Relaxed structures: Fm-3m CoSi2(110) on P63mc AlN(11-20)

4 cells of CoSi2(110) on 3 of AlN(11-20), with [001] along [1-100]; the film is strained by +1.2% and −0.7% in the plane and −0.3% along its normal. The learned potential PET-MAD placed the film on the substrate, for up to three pairs of terminations. DFT then relaxed up to 6 Å on each side of the interface, with the rest of the substrate held and the rest of the film rigid, and the same atoms of each slab alone.

The interface (72 Al, 28 Co, 72 N and 56 Si atoms), relaxed in r2SCAN+rVV10:
228
Lattice="0 5.3721 0 -14.9154 0 0 0 0 43.2" pbc="T T F"
N -11.808 0.896 6.551
N -6.837 0.896 6.551
N -1.865 0.896 6.551
N -14.293 4.478 6.552
N -9.321 4.478 6.552
N -4.349 4.478 6.552
Al -10.046 0.734 6.722
Al -5.074 0.734 6.722
Al -0.102 0.734 6.722
Al -12.53 4.64 6.719
Al -7.559 4.64 6.719
Al -2.587 4.64 6.719
Al -12.428 1.804 8.034
Al -7.456 1.804 8.034
Al -2.484 1.804 8.034
Al -9.943 3.568 8.033
Al -4.971 3.568 8.033
Al 0.001 3.568 8.033
N -14.324 1.79 8.072
N -9.353 1.79 8.072
N -4.381 1.79 8.072
N -11.838 3.582 8.07
N -6.867 3.582 8.07
N -1.895 3.582 8.07
N -11.853 0.905 9.627
Al -9.953 0.891 9.646
N -6.881 0.905 9.627
Al -4.981 0.891 9.646
N -1.909 0.905 9.627
Al -0.009 0.891 9.646
N -14.338 4.468 9.626
Al -12.438 4.482 9.645
N -9.366 4.468 9.626
Al -7.466 4.482 9.645
N -4.395 4.468 9.626
Al -2.494 4.482 9.645
N -14.333 1.79 11.179
Al -12.438 1.794 11.181
N -9.361 1.79 11.179
Al -7.466 1.794 11.181
N -4.39 1.79 11.179
Al -2.494 1.794 11.181
N -11.848 3.582 11.179
Al -9.952 3.579 11.181
N -6.876 3.582 11.179
Al -4.98 3.579 11.181
N -1.904 3.582 11.179
Al -0.009 3.579 11.181
N -11.849 0.895 12.728
Al -9.952 0.895 12.728
N -6.878 0.895 12.728
Al -4.98 0.895 12.728
N -1.906 0.895 12.728
Al -0.008 0.895 12.728
N -14.335 4.477 12.728
Al -12.438 4.477 12.728
N -9.364 4.477 12.728
Al -7.466 4.477 12.728
N -4.392 4.477 12.728
Al -2.494 4.477 12.728
N -14.335 1.791 14.279
Al -12.438 1.791 14.279
N -9.364 1.791 14.279
Al -7.466 1.791 14.279
N -4.392 1.791 14.279
Al -2.494 1.791 14.279
N -11.849 3.581 14.279
Al -9.952 3.581 14.279
N -6.878 3.581 14.279
Al -4.98 3.581 14.279
N -1.906 3.581 14.279
Al -0.008 3.581 14.279
N -11.849 0.895 15.829
Al -9.952 0.895 15.829
N -6.878 0.895 15.829
Al -4.98 0.895 15.829
N -1.906 0.895 15.829
Al -0.008 0.895 15.829
N -14.335 4.477 15.829
Al -12.438 4.477 15.829
N -9.364 4.477 15.829
Al -7.466 4.477 15.829
N -4.392 4.477 15.829
Al -2.494 4.477 15.829
N -14.335 1.791 17.38
Al -12.438 1.791 17.38
N -9.364 1.791 17.38
Al -7.466 1.791 17.38
N -4.392 1.791 17.38
Al -2.494 1.791 17.38
N -11.849 3.581 17.38
Al -9.952 3.581 17.38
N -6.878 3.581 17.38
Al -4.98 3.581 17.38
N -1.906 3.581 17.38
Al -0.008 3.581 17.38
N -11.845 0.911 18.939
Al -9.95 0.898 18.938
N -6.879 0.877 18.924
Al -4.979 0.881 18.946
N -1.911 0.896 18.926
Al -0.013 0.91 18.923
N -14.337 4.495 18.924
Al -12.437 4.491 18.946
N -9.369 4.476 18.926
Al -7.471 4.463 18.923
N -4.387 4.461 18.938
Al -2.492 4.474 18.938
N -14.33 1.836 20.44
N -6.872 3.537 20.44
Al -12.442 1.826 20.484
N -9.366 1.792 20.501
Al -7.462 1.756 20.483
N -4.398 1.753 20.524
Al -2.504 1.789 20.479
Al -4.984 3.546 20.484
N -11.856 3.62 20.524
Al -9.962 3.584 20.478
N -1.908 3.581 20.502
Al -0.004 3.617 20.483
N -6.868 0.812 22.015
Al -10.002 0.896 22.04
N -1.873 0.867 21.979
Al -14.908 0.955 21.979
N -11.879 0.953 22.05
Al -7.45 4.418 21.978
N -4.421 4.42 22.05
N -9.331 4.506 21.979
Al -2.545 4.476 22.04
N -14.326 4.561 22.015
Al -4.969 0.839 22.113
Al -12.427 4.534 22.113
N -14.364 2.019 23.417
N -6.906 3.354 23.417
Al -7.563 1.609 23.549
Al -0.105 3.765 23.549
N -4.25 1.719 23.64
Al -2.279 1.741 23.565
N -9.467 1.78 23.624
Al -12.457 1.896 23.614
Al -4.999 3.477 23.614
Al -9.737 3.632 23.565
N -2.009 3.594 23.624
N -11.708 3.654 23.64
Si -10.344 1.28 25.212
Si -14.598 1.573 25.171
Si -7.141 3.8 25.171
Si -2.887 4.093 25.212
Si -3.817 1.008 25.262
Si -11.274 4.366 25.262
Co -1.584 0.519 25.6
Co -9.041 4.855 25.6
Co -12.571 0.744 25.722
Si -6.958 0.767 25.705
Si -14.416 4.606 25.705
Co -5.113 4.629 25.722
Co -3.245 2.588 26.989
Co -10.703 2.785 26.989
Co -6.879 2.523 27.244
Co -14.337 2.851 27.244
Si -5.072 1.088 27.336
Si -8.861 1.21 27.262
Si -1.404 4.163 27.262
Si -12.53 4.286 27.336
Si -1.283 1.517 27.485
Si -8.741 3.857 27.486
Si -12.51 1.562 27.676
Si -5.052 3.812 27.676
Co -1.35 0.03 29.204
Si -6.922 1.291 29.24
Si -14.406 1.406 29.238
Si -10.6 1.381 29.228
Si -3.223 1.367 29.193
Si -10.681 4.008 29.193
Si -6.949 3.968 29.238
Si -3.142 3.994 29.229
Si -14.38 4.083 29.24
Co -8.808 5.344 29.204
Co -12.491 0.053 29.278
Co -5.033 5.321 29.278
Si -12.518 1.342 31.106
Si -8.79 1.342 31.106
Si -5.061 1.342 31.106
Si -1.332 1.342 31.106
Co -14.383 2.687 31.106
Co -10.654 2.687 31.106
Co -6.925 2.687 31.106
Co -3.196 2.687 31.106
Si -12.518 4.033 31.106
Si -8.79 4.033 31.106
Si -5.061 4.033 31.106
Si -1.332 4.033 31.106
Co -12.521 0.001 32.979
Co -8.792 0.001 32.979
Co -5.063 0.001 32.979
Co -1.334 0.001 32.979
Si -14.384 1.349 32.952
Si -10.655 1.349 32.952
Si -6.926 1.349 32.952
Si -3.197 1.349 32.952
Si -14.384 4.031 32.95
Si -10.655 4.031 32.95
Si -6.926 4.031 32.95
Si -3.197 4.031 32.95
Si -12.519 1.336 34.838
Si -8.79 1.336 34.838
Si -5.061 1.336 34.838
Si -1.333 1.336 34.838
Co -14.385 2.689 34.83
Co -10.656 2.689 34.83
Co -6.927 2.689 34.83
Co -3.198 2.689 34.83
Si -12.519 4.044 34.838
Si -8.79 4.044 34.838
Si -5.062 4.044 34.838
Si -1.333 4.044 34.838
Si -14.386 1.281 36.604
Si -10.657 1.281 36.604
Si -6.928 1.281 36.604
Si -3.199 1.281 36.604
Si -14.386 4.095 36.61
Si -10.658 4.095 36.61
Si -6.929 4.095 36.61
Si -3.2 4.095 36.61
Co -12.523 0.004 36.675
Co -8.794 0.004 36.675
Co -5.065 0.004 36.675
Co -1.337 0.004 36.675

The strained slab of Fm-3m CoSi2(110) alone (28 Co and 56 Si atoms), relaxed in r2SCAN+rVV10:
84
Lattice="0 5.3721 0 -14.9154 0 0 0 0 25.6" pbc="T T F"
Co -12.539 0.004 7.171
Co -8.81 0.004 7.171
Co -5.081 0.004 7.171
Co -1.353 0.003 7.17
Si -14.404 1.331 7.268
Si -10.675 1.331 7.268
Si -6.946 1.331 7.268
Si -3.217 1.332 7.268
Si -14.404 4.047 7.268
Si -10.675 4.048 7.268
Si -6.946 4.048 7.268
Si -3.217 4.047 7.268
Si -12.539 1.326 9.048
Si -8.81 1.326 9.048
Si -5.082 1.326 9.048
Si -1.353 1.326 9.049
Si -12.539 4.053 9.048
Si -8.81 4.053 9.048
Si -5.082 4.053 9.048
Si -1.353 4.053 9.048
Co -14.404 2.689 9.073
Co -10.675 2.689 9.073
Co -6.946 2.689 9.073
Co -3.217 2.689 9.074
Co -12.539 0.004 10.927
Co -8.811 0.004 10.927
Co -5.082 0.003 10.927
Co -1.353 0.004 10.927
Si -14.404 1.345 10.938
Si -10.675 1.345 10.938
Si -6.946 1.345 10.938
Si -3.217 1.345 10.938
Si -14.404 4.035 10.938
Si -10.675 4.035 10.938
Si -6.946 4.035 10.938
Si -3.217 4.035 10.938
Si -12.54 1.344 12.801
Si -8.811 1.344 12.801
Si -5.082 1.344 12.801
Si -1.353 1.344 12.801
Co -14.404 2.689 12.801
Co -10.675 2.689 12.801
Co -6.946 2.689 12.801
Co -3.217 2.689 12.801
Si -12.54 4.035 12.801
Si -8.811 4.035 12.801
Si -5.082 4.035 12.801
Si -1.353 4.035 12.801
Si -14.405 1.351 14.648
Si -10.676 1.351 14.648
Si -6.947 1.351 14.648
Si -3.218 1.351 14.648
Si -14.405 4.033 14.646
Si -10.676 4.033 14.646
Si -6.947 4.033 14.646
Si -3.218 4.033 14.646
Co -12.542 0.004 14.675
Co -8.813 0.004 14.675
Co -5.084 0.004 14.675
Co -1.355 0.004 14.675
Si -12.54 1.339 16.534
Si -8.811 1.339 16.534
Si -5.083 1.339 16.534
Si -1.354 1.339 16.534
Co -14.406 2.692 16.526
Co -10.677 2.692 16.526
Co -6.948 2.692 16.526
Co -3.219 2.692 16.526
Si -12.54 4.047 16.533
Si -8.812 4.047 16.533
Si -5.083 4.047 16.533
Si -1.354 4.047 16.533
Si -14.407 1.284 18.3
Si -10.678 1.284 18.3
Si -6.949 1.284 18.3
Si -3.22 1.284 18.3
Si -14.407 4.098 18.306
Si -10.679 4.098 18.306
Si -6.95 4.098 18.306
Si -3.221 4.098 18.306
Co -12.544 0.006 18.371
Co -8.815 0.006 18.371
Co -5.086 0.006 18.371
Co -1.357 0.006 18.371
